Relaxed point defects in YSc3O6 (Ia-3)

Each is one defect in a periodic cell, named by the atoms that it adds and removes. Nearby atoms may have rearranged, and its site needn't be the most stable one. Unless it was free, the lattice is the bulk crystal's, which may come from another functional.

Sc in place of one O atom (O47Sc25Y8, charge +1, atomic moments summing to 1.8 μB), loosely relaxed in r2SCAN:
80
Lattice="0 0 -10.0317 0 10.0317 0 10.0317 0 0" pbc="T T T"
Y 5.004 5.019 -10.022
Sc 7.505 7.212 -10.024
Sc 2.528 7.834 -10.019
Y 5.037 10.024 -10.022
O 3.528 1.323 -9.032
O 6.494 3.688 -9.001
O 1.497 6.36 -8.994
O 8.538 8.687 -9.014
O 8.968 1.427 -8.741
O 1.066 3.577 -8.733
O 6.04 6.493 -8.694
O 3.988 8.557 -8.691
O 6.347 1.015 -8.541
O 3.692 3.994 -8.532
O 8.725 5.992 -8.51
O 1.294 9.062 -8.503
Sc 5.026 2.503 -7.862
Sc 10.026 7.523 -7.897
Sc 2.825 0.024 -7.528
Sc 2.224 5.036 -7.503
Sc 7.212 4.996 -7.529
Sc 7.813 10.007 -7.497
Sc 10.026 2.494 -7.436
Sc 5.013 7.525 -7.221
O 3.72 6.036 -6.473
O 6.302 9.007 -6.483
O 1.334 1.127 -6.412
O 4.084 1.413 -6.394
O 8.719 3.891 -6.439
O 1.061 6.615 -6.357
O 8.921 8.417 -6.397
O 5.997 3.547 -6.336
O 6.544 6.329 -6.044
O 3.485 8.709 -6.036
O 8.597 1.23 -5.95
O 1.469 3.792 -5.945
Y 0.134 9.687 -5.163
Sc 2.762 2.282 -5.059
Y 9.916 5.281 -5.124
Sc 7.377 2.801 -5.017
Y 5.066 5.074 -4.973
Sc 2.554 7.195 -4.992
Sc 7.479 7.845 -4.996
Y 4.979 9.98 -4.981
Sc 0.09 2.446 -4.918
O 6.451 1.304 -3.987
O 3.623 3.743 -3.963
O 8.48 6.373 -3.932
O 1.567 8.676 -3.915
O 9.017 3.604 -3.661
O 3.999 6.517 -3.668
O 6.036 8.538 -3.671
O 1.284 6.035 -3.555
O 8.748 8.99 -3.569
O 3.659 1.057 -3.536
O 6.365 3.973 -3.518
Sc 5.022 2.51 -2.787
Sc 0.003 7.52 -2.763
Sc 2.798 5.016 -2.514
Sc 7.829 5.018 -2.473
Sc 2.225 10.021 -2.479
Sc 7.251 10.028 -2.53
Sc 5.022 7.524 -2.17
Sc 10.021 2.525 -2.059
O 8.675 1.019 -1.452
O 6.329 6.033 -1.47
O 3.709 9.014 -1.464
O 1.342 4.017 -1.45
O 6.03 1.478 -1.318
O 3.997 3.537 -1.312
O 9.002 6.521 -1.291
O 1.037 8.521 -1.286
O 1.455 1.331 -1.056
O 8.538 3.713 -0.981
O 3.524 6.344 -1.013
O 6.517 8.705 -1.025
Sc 7.497 2.186 -0.011
Sc 2.53 2.825 -0.018
Y 0.023 5.051 -0.01
Y 10.006 9.994 -0.027

Sc in place of one O atom (O47Sc25Y8, charge +3), relaxed in r2SCAN:
80
Lattice="0 0 -10.0317 0 10.0317 0 10.0317 0 0" pbc="T T T"
Y 4.98 4.952 -10.014
Sc 7.484 7.17 -10.014
Sc 2.469 7.819 -10.014
Y 4.991 9.958 -10.028
O 3.556 1.305 -8.992
O 6.469 3.605 -8.981
O 1.369 6.373 -9.047
O 8.509 8.654 -9.005
O 9.017 1.449 -8.699
O 1.013 3.56 -8.673
O 5.982 6.449 -8.718
O 3.943 8.51 -8.673
O 6.381 0.913 -8.608
O 8.661 5.996 -8.534
O 1.28 9.023 -8.516
O 3.691 3.97 -8.319
Sc 5.137 2.324 -7.972
Sc 9.955 7.522 -7.84
Sc 2.015 5.136 -7.637
Sc 7.174 5.001 -7.514
Sc 2.758 9.995 -7.51
Sc 7.827 9.974 -7.507
Sc 9.98 2.45 -7.214
Sc 4.997 7.499 -7.2
O 8.658 3.93 -6.487
O 6.282 9.022 -6.498
O 1.299 1.02 -6.368
O 0.995 6.464 -6.362
O 3.982 1.616 -6.312
O 3.741 5.863 -6.3
O 8.99 8.538 -6.332
O 5.871 3.658 -6.229
Sc 3.816 3.79 -6.155
O 6.54 6.402 -6.095
O 8.5 1.287 -6.035
O 1.638 3.698 -6.002
O 3.481 8.655 -6.04
Sc 7.496 2.761 -4.98
Y 9.98 4.983 -5.016
Sc 2.454 7.174 -4.972
Sc 7.529 7.873 -5.019
Y 4.94 9.988 -4.991
Y 9.953 9.983 -4.975
Sc 2.312 2.055 -4.813
Y 5.438 5.442 -4.528
O 3.672 3.759 -4.093
O 6.435 1.253 -3.993
O 8.417 6.252 -4.012
O 1.421 8.679 -3.98
O 9.032 3.449 -3.704
O 5.953 8.423 -3.717
O 3.873 6.551 -3.565
O 3.57 1.014 -3.505
O 1.252 5.992 -3.523
O 8.651 8.949 -3.513
O 6.409 3.872 -3.435
Sc 4.999 2.46 -2.8
Sc 9.979 7.477 -2.794
Sc 2.766 5.01 -2.468
Sc 7.168 9.985 -2.497
Sc 7.869 4.948 -2.439
Sc 2.154 9.912 -2.449
Sc 9.989 2.454 -2.176
Sc 4.966 7.523 -2.1
O 6.254 5.943 -1.553
O 8.659 0.969 -1.485
O 1.287 3.942 -1.48
O 3.648 8.967 -1.431
O 5.994 1.431 -1.316
O 3.929 3.486 -1.311
O 8.946 6.446 -1.317
O 0.976 8.483 -1.308
O 1.438 1.28 -1.044
O 8.537 3.624 -1.003
O 6.463 8.648 -1.026
O 3.47 6.278 -0.94
Sc 7.524 2.128 -0.031
Sc 2.443 2.748 -0.02
Y 9.971 4.972 -0.007
Y 9.979 9.975 -0.008

Sc in place of one O atom (O47Sc25Y8, charge +5), loosely relaxed in r2SCAN:
80
Lattice="0 0 -10.0317 0 10.0317 0 10.0317 0 0" pbc="T T T"
Sc 7.491 2.183 -9.991
Y 4.967 4.981 -10.023
Sc 7.47 7.229 -9.975
Y 5.003 10.018 -10.014
Y 10.017 9.98 -10.001
Sc 2.492 7.806 -9.947
Sc 2.46 2.807 -9.801
O 3.47 1.289 -9.005
O 6.509 3.696 -9.039
O 1.411 6.331 -9.043
O 8.525 8.694 -9.005
O 8.994 1.488 -8.758
O 0.9 3.544 -8.778
O 5.986 6.462 -8.707
O 3.974 8.552 -8.69
O 6.326 1.036 -8.575
O 3.629 3.964 -8.556
O 8.68 6.003 -8.553
O 1.295 8.983 -8.532
Sc 4.99 2.475 -7.885
Sc 9.967 7.534 -7.838
Sc 2.173 5.106 -7.576
Sc 7.17 5.061 -7.545
Sc 2.788 9.975 -7.539
Sc 7.785 9.999 -7.53
Sc 9.922 2.531 -7.261
Sc 4.999 7.529 -7.216
O 1.273 1.073 -6.557
O 3.653 6.053 -6.499
O 6.297 9.023 -6.477
O 3.996 1.463 -6.375
O 5.897 3.558 -6.4
O 8.616 3.971 -6.355
O 0.976 6.513 -6.353
O 8.994 8.587 -6.334
O 1.431 3.77 -6.196
O 8.487 1.323 -6.103
O 6.462 6.344 -6.04
O 3.494 8.721 -6.042
Sc 2.446 2.291 -5.39
Sc 7.308 2.75 -5.275
Y 0.016 5.085 -5.096
Sc 2.467 7.273 -5.086
Sc 7.49 7.845 -5.056
Y 9.975 0.064 -5.035
Y 4.979 5.072 -5.016
Y 4.942 10.001 -4.988
O 6.479 1.29 -4.009
O 3.392 3.767 -3.981
O 8.535 6.294 -4.01
O 1.427 8.773 -4.028
O 0.794 2.063 -3.847
O 6.538 3.96 -3.66
O 3.936 6.581 -3.705
O 6.021 8.532 -3.687
O 1.247 6.119 -3.566
O 8.684 9.018 -3.568
O 3.575 1.075 -3.446
Sc 5.343 2.498 -2.804
Sc 9.934 7.55 -2.834
Sc 2.51 2.561 -2.6
Sc 7.71 5.229 -2.468
Sc 2.752 5.355 -2.539
Sc 7.193 9.935 -2.508
Sc 2.223 9.706 -2.444
Sc 5.028 7.548 -2.184
Sc 9.845 2.399 -2.072
O 1.304 3.948 -1.602
O 8.686 0.931 -1.464
O 6.231 6.023 -1.484
O 3.702 8.946 -1.439
O 6.088 1.447 -1.327
O 3.931 3.359 -1.348
O 8.496 3.703 -1.288
O 8.909 6.56 -1.324
O 1.017 8.477 -1.306
O 1.496 1.309 -1.215
O 3.503 6.336 -0.981
O 6.463 8.683 -1.015
Y 9.98 5.05 -0.071

Sc in place of one O atom (O47Sc25Y8, charge -1), loosely relaxed in r2SCAN:
80
Lattice="0 0 -10.0317 0 10.0317 0 10.0317 0 0" pbc="T T T"
Sc 7.546 7.212 -10.025
Sc 2.513 7.783 -10.003
Y 0.034 10.015 -9.982
Sc 7.42 2.139 -9.924
O 3.446 1.304 -9.104
O 6.447 3.681 -8.96
O 1.503 6.304 -9.036
O 8.575 8.688 -9.001
O 3.647 4.04 -8.756
O 9.014 1.469 -8.681
O 1.025 3.487 -8.695
O 6.069 6.496 -8.725
O 4.014 8.515 -8.724
O 6.351 0.956 -8.566
O 8.73 6.006 -8.546
O 1.338 8.951 -8.55
Sc 4.91 2.61 -7.802
Sc 0.027 7.468 -7.845
Sc 2.872 9.947 -7.565
Sc 7.221 4.986 -7.519
Sc 7.815 10.001 -7.504
Sc 2.297 4.866 -7.446
Sc 10.018 2.488 -7.191
Sc 5.049 7.498 -7.212
O 1.407 1.027 -6.584
O 4.247 1.149 -6.545
O 8.705 3.973 -6.507
O 3.714 6.081 -6.54
O 1.051 6.457 -6.367
O 6.341 8.983 -6.44
O 6.142 3.471 -6.318
O 9.023 8.485 -6.343
O 6.507 6.301 -6.051
O 8.578 1.282 -6.03
O 3.507 8.654 -6.033
O 1.328 3.627 -5.851
Sc 2.874 2.343 -5.578
Y 4.952 4.912 -5.109
Y 9.933 5.104 -5.07
Y 0.07 10.004 -5.063
Sc 7.546 2.763 -4.994
Sc 2.509 7.174 -5.046
Sc 7.516 7.829 -5.027
Y 4.938 9.947 -4.937
O 6.45 1.283 -3.983
O 8.508 6.351 -3.956
O 1.479 8.672 -4.012
O 3.45 3.745 -3.94
O 9.167 3.5 -3.657
O 4.004 6.52 -3.721
O 6.064 8.511 -3.675
O 3.474 1.166 -3.634
O 1.293 6.059 -3.559
O 8.712 9.008 -3.56
Sc 1.573 2.727 -3.458
O 6.366 3.954 -3.543
Sc 4.995 2.516 -2.829
Sc 10.011 7.523 -2.82
Sc 7.817 5.021 -2.499
Sc 2.85 5.155 -2.505
Sc 2.17 9.918 -2.507
Sc 7.202 9.986 -2.512
Sc 5.045 7.514 -2.204
Sc 9.677 2.45 -1.919
O 1.283 3.967 -1.595
O 6.365 6.047 -1.516
O 3.731 9.021 -1.54
O 3.987 3.562 -1.367
O 8.543 0.878 -1.284
O 5.964 1.497 -1.325
O 9.031 6.492 -1.312
O 1.034 8.525 -1.306
O 1.403 1.372 -1.216
O 3.603 6.384 -1.006
O 6.489 8.685 -1.011
O 8.379 3.736 -0.921
Sc 2.516 2.832 -0.052
Y 5.004 -0.001 -0.002
Y 0.034 5.005 -0.002
Y 5.063 5.003 -0.045

Sc in place of one O atom (O47Sc25Y8, charge -3), loosely relaxed in r2SCAN:
80
Lattice="0 0 -10.0317 0 10.0317 0 10.0317 0 0" pbc="T T T"
Sc 7.506 7.213 -10.03
Y 5.031 10.029 -10.028
O 3.53 1.329 -9.039
O 6.488 3.697 -9.006
O 1.503 6.356 -9.018
O 8.542 8.698 -9.031
O 8.973 1.443 -8.75
O 1.051 3.589 -8.72
O 6.026 6.5 -8.706
O 3.99 8.554 -8.703
O 6.339 1.019 -8.536
O 3.697 3.995 -8.541
O 8.714 6.008 -8.513
O 1.305 9.047 -8.533
Sc 5.03 2.511 -7.856
Sc 0.004 7.535 -7.881
Sc 2.807 0.038 -7.522
Sc 2.194 5.038 -7.481
Sc 7.231 4.986 -7.509
Sc 7.837 10.014 -7.486
Sc 0 2.481 -7.415
Sc 5.011 7.524 -7.216
O 3.722 6.03 -6.483
O 6.3 9.002 -6.505
O 1.331 1.103 -6.426
O 4.087 1.398 -6.401
O 8.746 3.914 -6.441
O 1.054 6.58 -6.366
O 8.923 8.435 -6.406
O 6.008 3.564 -6.348
O 6.534 6.335 -6.06
O 8.602 1.235 -5.986
O 1.5 3.777 -5.972
O 3.507 8.698 -6.046
Y 0.108 9.732 -5.078
Sc 2.709 2.267 -5.027
Sc 7.432 2.808 -4.971
Y 5.076 5.067 -4.981
Y 9.993 5.211 -5.015
Sc 2.534 7.207 -4.993
Sc 7.512 7.832 -4.995
Y 4.994 9.988 -4.997
Sc 0.097 2.431 -4.91
O 6.448 1.294 -3.987
O 3.678 3.726 -4
O 8.429 6.334 -3.942
O 1.603 8.702 -3.93
O 8.955 3.641 -3.661
O 4.007 6.512 -3.685
O 6.018 8.521 -3.69
O 3.704 1.033 -3.524
O 6.328 3.995 -3.475
O 1.314 6.07 -3.49
O 8.698 8.935 -3.537
Sc 5.027 2.502 -2.81
Sc 0 7.521 -2.781
Sc 2.776 4.929 -2.562
Sc 2.195 0.048 -2.505
Sc 7.265 0.014 -2.542
Sc 7.831 4.996 -2.481
Sc 0.034 2.524 -2.165
Sc 5.004 7.522 -2.177
O 6.319 6.045 -1.459
O 3.708 9.021 -1.471
O 8.645 0.999 -1.411
O 1.356 4.05 -1.374
O 6.02 1.49 -1.308
O 3.999 3.513 -1.309
O 8.997 6.535 -1.283
O 1.025 8.531 -1.295
O 1.469 1.349 -1.031
O 8.517 3.717 -0.957
O 3.518 6.333 -1.026
O 6.505 8.709 -1.022
Sc 7.516 2.182 -0.022
Sc 2.511 2.848 -0.003
Y 0.005 5.044 -0.011
Y 4.996 5.021 -0.002
Sc 2.517 7.838 -0.014
Y 10.012 10.014 -0.04

Sc in place of one O atom (O47Sc25Y8, charge +2, atomic moments summing to 0.8 μB), relaxed in r2SCAN:
80
Lattice="0 0 -10.0317 0 10.0317 0 10.0317 0 0" pbc="T T T"
Sc 2.446 2.764 -10.03
Y 4.975 4.957 -10.017
Y 9.958 4.979 -10.025
Sc 7.482 7.174 -10.013
Sc 2.469 7.812 -10.023
Y 4.99 9.96 -10.026
O 3.556 1.3 -8.99
O 6.48 3.614 -8.989
O 1.363 6.381 -9.044
O 8.513 8.661 -9.008
O 9.018 1.451 -8.703
O 0.999 3.56 -8.675
O 5.98 6.449 -8.712
O 3.945 8.504 -8.676
O 6.383 0.919 -8.61
O 8.653 6.008 -8.523
O 1.282 9.024 -8.521
O 3.689 3.964 -8.361
Sc 5.147 2.343 -7.976
Sc 9.958 7.523 -7.83
Sc 2.023 5.137 -7.628
Sc 7.173 4.996 -7.501
Sc 2.756 10.001 -7.507
Sc 7.827 9.978 -7.508
Sc 9.986 2.457 -7.215
Sc 4.99 7.491 -7.199
O 8.665 3.935 -6.474
O 6.283 9.014 -6.504
O 1.281 1.008 -6.393
O 3.995 1.59 -6.327
O 5.878 3.643 -6.251
O 3.726 5.857 -6.313
O 0.984 6.463 -6.349
O 8.986 8.545 -6.331
O 1.626 3.703 -6.074
Sc 3.752 3.708 -6.135
O 6.535 6.397 -6.085
O 8.489 1.292 -6.036
O 3.481 8.654 -6.04
Sc 7.481 2.772 -4.983
Y 0.008 4.911 -4.977
Sc 2.447 7.176 -4.977
Sc 7.54 7.856 -5.012
Y 4.947 9.986 -4.994
Y 9.953 9.998 -4.973
Sc 2.302 2.037 -4.776
Y 5.383 5.407 -4.569
O 3.694 3.774 -4.072
O 6.436 1.258 -3.993
O 8.461 6.256 -4.013
O 1.415 8.679 -3.987
O 8.963 3.462 -3.678
O 5.966 8.435 -3.714
O 3.875 6.563 -3.576
O 3.6 0.994 -3.484
O 1.263 6.003 -3.51
O 8.65 8.95 -3.515
O 6.383 3.889 -3.433
Sc 4.996 2.46 -2.796
Sc 9.977 7.472 -2.803
Sc 2.757 4.965 -2.49
Sc 7.863 4.953 -2.45
Sc 2.156 9.914 -2.453
Sc 7.176 9.993 -2.496
Sc 0.007 2.485 -2.203
Sc 4.965 7.518 -2.108
O 8.67 0.981 -1.493
O 6.26 5.959 -1.538
O 1.293 3.969 -1.418
O 3.652 8.963 -1.428
O 6.001 1.431 -1.315
O 3.934 3.475 -1.303
O 8.944 6.457 -1.313
O 0.977 8.487 -1.312
O 1.453 1.287 -1.044
O 8.528 3.644 -1
O 6.466 8.655 -1.023
O 3.474 6.277 -0.948
Sc 7.538 2.135 -0.043
Y 9.986 9.986 -0.015

Sc in place of one O atom (O47Sc25Y8, charge +4, atomic moments summing to 0.5 μB), relaxed in r2SCAN:
80
Lattice="0 0 -10.0317 0 10.0317 0 10.0317 0 0" pbc="T T T"
Sc 7.493 2.194 -9.99
Y 4.963 4.986 -10.024
Sc 7.478 7.223 -9.994
Sc 2.487 7.813 -9.968
Y 5.005 10.012 -10.017
Y 10.027 10.025 -10.028
Sc 2.482 2.784 -9.774
O 1.415 6.332 -9.051
O 3.496 1.282 -8.98
O 6.483 3.691 -9.021
O 8.531 8.712 -9.029
O 8.988 1.487 -8.751
O 0.918 3.551 -8.771
O 5.984 6.472 -8.712
O 3.969 8.544 -8.696
O 6.323 1.027 -8.567
O 8.671 6.011 -8.577
O 1.296 8.992 -8.555
O 3.64 3.965 -8.526
Sc 9.962 7.537 -7.861
Sc 5.022 2.483 -7.849
Sc 2.149 5.099 -7.566
Sc 7.166 5.05 -7.541
Sc 2.79 9.969 -7.536
Sc 7.795 10.01 -7.533
Sc 9.917 2.538 -7.264
Sc 4.997 7.526 -7.213
O 1.27 1.067 -6.585
O 3.639 6.056 -6.511
O 6.3 9.026 -6.482
O 3.993 1.464 -6.355
O 5.939 3.55 -6.365
O 8.629 3.999 -6.421
O 0.964 6.514 -6.369
O 8.987 8.582 -6.352
O 1.402 3.759 -6.168
O 8.497 1.337 -6.091
O 6.445 6.344 -6.039
O 3.502 8.724 -6.035
Sc 2.431 2.279 -5.38
Sc 7.394 2.79 -5.177
Y 10.012 5.081 -5.075
Sc 2.456 7.258 -5.095
Sc 7.485 7.849 -5.06
Y 9.986 0.054 -5.046
Y 4.958 5.045 -5.028
Y 4.963 10.018 -4.989
O 6.504 1.303 -3.994
O 3.346 3.761 -3.978
O 8.512 6.321 -4.015
O 1.439 8.764 -4.042
O 0.977 1.803 -3.823
O 3.936 6.57 -3.714
O 6.022 8.541 -3.689
O 6.418 3.996 -3.616
O 1.247 6.141 -3.581
O 8.686 9.027 -3.573
O 3.683 1.087 -3.372
Sc 5.31 2.478 -2.787
Sc 9.93 7.554 -2.841
Sc 2.486 2.538 -2.571
Sc 2.737 5.341 -2.559
Sc 7.719 5.179 -2.491
Sc 2.214 9.731 -2.467
Sc 7.201 9.949 -2.509
Sc 9.745 2.49 -2.215
Sc 5.03 7.538 -2.193
O 1.243 3.96 -1.688
O 8.694 0.975 -1.491
O 6.248 6.024 -1.475
O 3.693 8.941 -1.449
O 6.088 1.448 -1.307
O 3.905 3.371 -1.319
O 8.927 6.544 -1.34
O 1.01 8.499 -1.323
O 1.539 1.319 -1.167
O 8.464 3.706 -1.185
O 3.496 6.328 -0.994
O 6.464 8.686 -1.023
Y 9.983 5.04 -0.072

Sc in place of one O atom (O47Sc25Y8, charge -2, atomic moments summing to 1.1 μB), loosely relaxed in r2SCAN:
80
Lattice="0 0 -10.0317 0 10.0317 0 10.0317 0 0" pbc="T T T"
Y 5.03 0.002 -10.03
Sc 7.502 7.213 -10.029
O 3.522 1.326 -9.031
O 6.496 3.695 -9.008
O 1.499 6.36 -9.008
O 8.541 8.693 -9.022
O 8.98 1.436 -8.742
O 1.056 3.587 -8.724
O 6.027 6.499 -8.707
O 3.99 8.559 -8.699
O 6.34 1.02 -8.54
O 3.699 3.999 -8.541
O 8.718 6.005 -8.509
O 1.303 9.058 -8.514
Sc 5.033 2.512 -7.857
Sc 10.028 7.528 -7.877
Sc 2.821 0.027 -7.518
Sc 2.209 5.044 -7.497
Sc 7.225 4.989 -7.515
Sc 7.826 10.008 -7.492
Sc 0.006 2.488 -7.412
Sc 5.014 7.523 -7.219
O 3.723 6.034 -6.479
O 6.296 9.007 -6.501
O 1.335 1.097 -6.407
O 4.086 1.411 -6.395
O 8.739 3.909 -6.447
O 1.056 6.587 -6.357
O 8.917 8.426 -6.394
O 6.004 3.561 -6.344
O 6.535 6.337 -6.06
O 8.591 1.232 -5.998
O 1.508 3.771 -6.006
O 3.494 8.707 -6.045
Y 0.083 9.735 -5.089
Sc 2.726 2.291 -5.028
Sc 7.415 2.801 -4.978
Y 5.082 5.078 -4.977
Y 9.998 5.195 -5.032
Sc 2.544 7.205 -4.989
Sc 7.498 7.83 -4.991
Y 4.985 9.988 -4.991
Sc 0.09 2.43 -4.908
O 6.443 1.299 -3.991
O 3.672 3.737 -4.002
O 8.454 6.336 -3.954
O 1.583 8.701 -3.934
O 8.959 3.637 -3.664
O 4.005 6.517 -3.678
O 6.019 8.526 -3.685
O 3.683 1.04 -3.527
O 6.338 3.99 -3.486
O 1.309 6.066 -3.511
O 8.706 8.93 -3.536
Sc 5.026 2.504 -2.805
Sc 10.03 7.517 -2.77
Sc 2.196 0.032 -2.498
Sc 7.264 0.016 -2.538
Sc 2.779 4.946 -2.549
Sc 7.834 5.006 -2.482
Sc 0.036 2.512 -2.161
Sc 5.008 7.527 -2.17
O 6.325 6.041 -1.466
O 3.703 9.023 -1.469
O 8.652 0.999 -1.407
O 1.356 4.049 -1.38
O 6.025 1.492 -1.312
O 3.997 3.516 -1.313
O 8.999 6.53 -1.286
O 1.029 8.526 -1.292
O 1.461 1.347 -1.032
O 8.535 3.707 -0.978
O 3.518 6.335 -1.021
O 6.506 8.711 -1.02
Sc 7.519 2.181 -0.021
Sc 2.515 2.845 -0.01
Y 0.007 5.042 -0.009
Y 5.002 5.018 -0.004
Sc 2.521 7.837 -0.005
Y 10.007 10.002 -0.036

One interstitial Sc atom (O96Sc49Y16, charge +3), relaxed in r2SCAN:
161
Lattice="-10.0317 -10.0317 0 -10.0317 0 -10.0317 0 -10.0317 -10.0317" pbc="T T T"
O -11.683 -11.317 -18.986
O -13.972 -13.397 -18.776
O -16.354 -16.046 -18.575
Sc -12.54 -12.538 -17.554
Sc -12.806 -15.356 -17.507
Sc -9.991 -7.495 -17.233
O -13.762 -11.107 -16.7
O -16.371 -14.048 -16.524
O -8.725 -9.034 -16.535
O -16.088 -18.575 -16.379
O -14.006 -16.573 -16.357
O -11.108 -11.685 -16.332
O -18.59 -16.377 -16.069
O -13.396 -13.761 -16.123
O -11.509 -8.708 -16.046
Y -10.023 -10.06 -15.052
Sc -12.513 -17.292 -14.993
Y -15.019 -15.042 -15.038
Sc -17.584 -12.862 -15.007
Sc -7.532 -7.832 -15.046
Sc -12.491 -12.274 -14.737
O -16.516 -16.354 -14.057
O -13.584 -18.741 -14.033
O -11.48 -13.77 -13.953
O -8.549 -11.367 -14.025
O -13.559 -8.725 -14.049
O -11.04 -16.555 -13.706
O -16.046 -13.559 -13.74
O -14.049 -11.51 -13.724
O -9.04 -8.563 -13.741
O -11.052 -6.489 -13.718
O -13.712 -16.071 -13.566
O -18.733 -14.027 -13.575
O -6.357 -8.992 -13.576
O -8.688 -14.039 -13.54
O -11.342 -11.073 -13.52
Sc -15.068 -17.54 -12.864
Sc -9.977 -12.567 -12.802
Sc -7.848 -10.011 -12.555
Sc -2.819 -10 -12.582
Sc -12.216 -5.056 -12.569
Sc -12.228 -15.079 -12.497
Sc -17.246 -15.049 -12.548
Sc -12.862 -9.991 -12.51
Sc -5.069 -12.513 -12.276
Sc -10.011 -17.57 -12.215
Sc -15.062 -12.541 -12.214
Sc -10.03 -7.515 -12.231
O -11.367 -19.04 -11.514
O -8.69 -16.087 -11.503
O -13.72 -14.017 -11.533
O -16.377 -11.052 -11.504
O -6.357 -11.04 -11.539
O -11.364 -8.99 -11.52
O -8.725 -6.007 -11.501
O -9.017 -11.495 -11.354
O -14.026 -8.559 -11.361
O -4.007 -8.524 -11.374
O -6.055 -6.487 -11.373
O -11.029 -3.538 -11.356
O -11.038 -13.565 -11.328
O -19.064 -11.519 -11.339
O -16.536 -13.715 -11.072
O -6.497 -13.712 -11.054
O -13.562 -11.351 -11.065
O -3.566 -11.31 -11.125
O -8.56 -8.691 -11.072
O -11.494 -16.37 -11.046
O -11.519 -6.323 -11.03
Sc -17.526 -12.216 -10.072
Sc -7.566 -12.228 -10.063
Y -5.057 -9.989 -10.074
Sc -2.534 -7.786 -10.086
Sc -7.538 -7.199 -10.053
Sc -7.515 -17.247 -10.033
Y -15.043 -15.034 -10.045
Y -10.018 -15.043 -10.018
Y -5.024 -15.019 -10.026
Sc -12.529 -12.84 -10.024
Y -15.037 -10.042 -10.021
Y -10.045 -10.018 -10.028
Y -0.028 -10.037 -10.041
Sc -12.538 -7.849 -10.046
Y -10.036 -5.025 -10.004
O -8.53 -13.721 -9.001
O -11.527 -11.343 -9.007
O -16.52 -8.702 -9.01
O -6.523 -8.689 -9.023
O -13.569 -6.34 -9.033
O -3.533 -6.312 -9.025
O -8.505 -3.705 -8.991
O -6.11 -11.48 -8.753
O -8.99 -16.536 -8.699
O -14.023 -13.552 -8.719
O -16.081 -11.517 -8.712
O -11.062 -8.531 -8.705
O -1.041 -8.505 -8.722
O -9.008 -6.498 -8.697
O -8.735 -11.039 -8.55
O -3.737 -8.937 -8.583
O -6.337 -6.03 -8.568
O -8.708 -0.999 -8.554
O -11.344 -14.023 -8.536
O -13.728 -8.998 -8.546
O -11.319 -3.938 -8.383
Sc -10.038 -12.53 -7.824
Sc -15.087 -7.553 -7.846
Sc -5.047 -7.481 -7.835
Sc -9.722 -2.557 -7.79
Sc -7.261 -9.977 -7.55
Sc -2.242 -9.722 -7.573
Sc -7.849 -15.062 -7.525
Sc -17.23 -10.017 -7.522
Sc -12.238 -10.038 -7.514
Sc -7.786 -5.07 -7.497
Sc -2.808 -5.009 -7.533
Sc -5.325 -12.491 -7.258
Sc -10 -7.566 -7.213
Sc -5.009 -2.517 -7.223
O -13.735 -11.056 -6.511
O -8.709 -9.017 -6.479
O -11.309 -6.108 -6.465
O -1.319 -6.049 -6.501
O -6.312 -4.008 -6.497
O -6.038 -8.549 -6.351
O -8.997 -13.562 -6.335
O -11.056 -11.527 -6.328
O -3.985 -6.516 -6.342
O -8.937 -3.567 -6.294
O -6.542 -11.342 -6.057
O -11.513 -8.734 -6.023
O -8.524 -6.358 -6.025
O -3.52 -3.703 -6.04
O -6.516 -1.327 -6.046
Y -10.041 -15.037 -5.026
Sc -12.549 -12.239 -5.023
Y -10.035 -10.045 -5.002
Y -5.01 -10.023 -5.044
Sc -7.508 -7.848 -4.995
Sc -2.509 -7.198 -5.001
Y -9.989 -5.058 -4.974
Y -5.002 -5.029 -5.019
Sc -7.48 -2.819 -4.984
Y -5.029 -0.004 -5.029
O -8.543 -11.364 -3.975
O -6.487 -6.357 -3.976
O -1.485 -3.696 -3.982
O -8.991 -8.56 -3.674
O -6.029 -3.552 -3.693
O -4.008 -1.482 -3.719
O -11.358 -11.062 -3.515
O -6.322 -9.04 -3.546
O -3.683 -6.057 -3.528
Sc -10.017 -12.538 -2.834
Sc -5.017 -7.532 -2.817
Sc -7.833 -10.03 -2.499
Sc -7.199 -5.036 -2.493
O -3.704 -3.975 -1.525
O -6.007 -6.485 -1.306
O -8.562 -8.725 -0.991
Sc -2.555 -2.775 -0.308
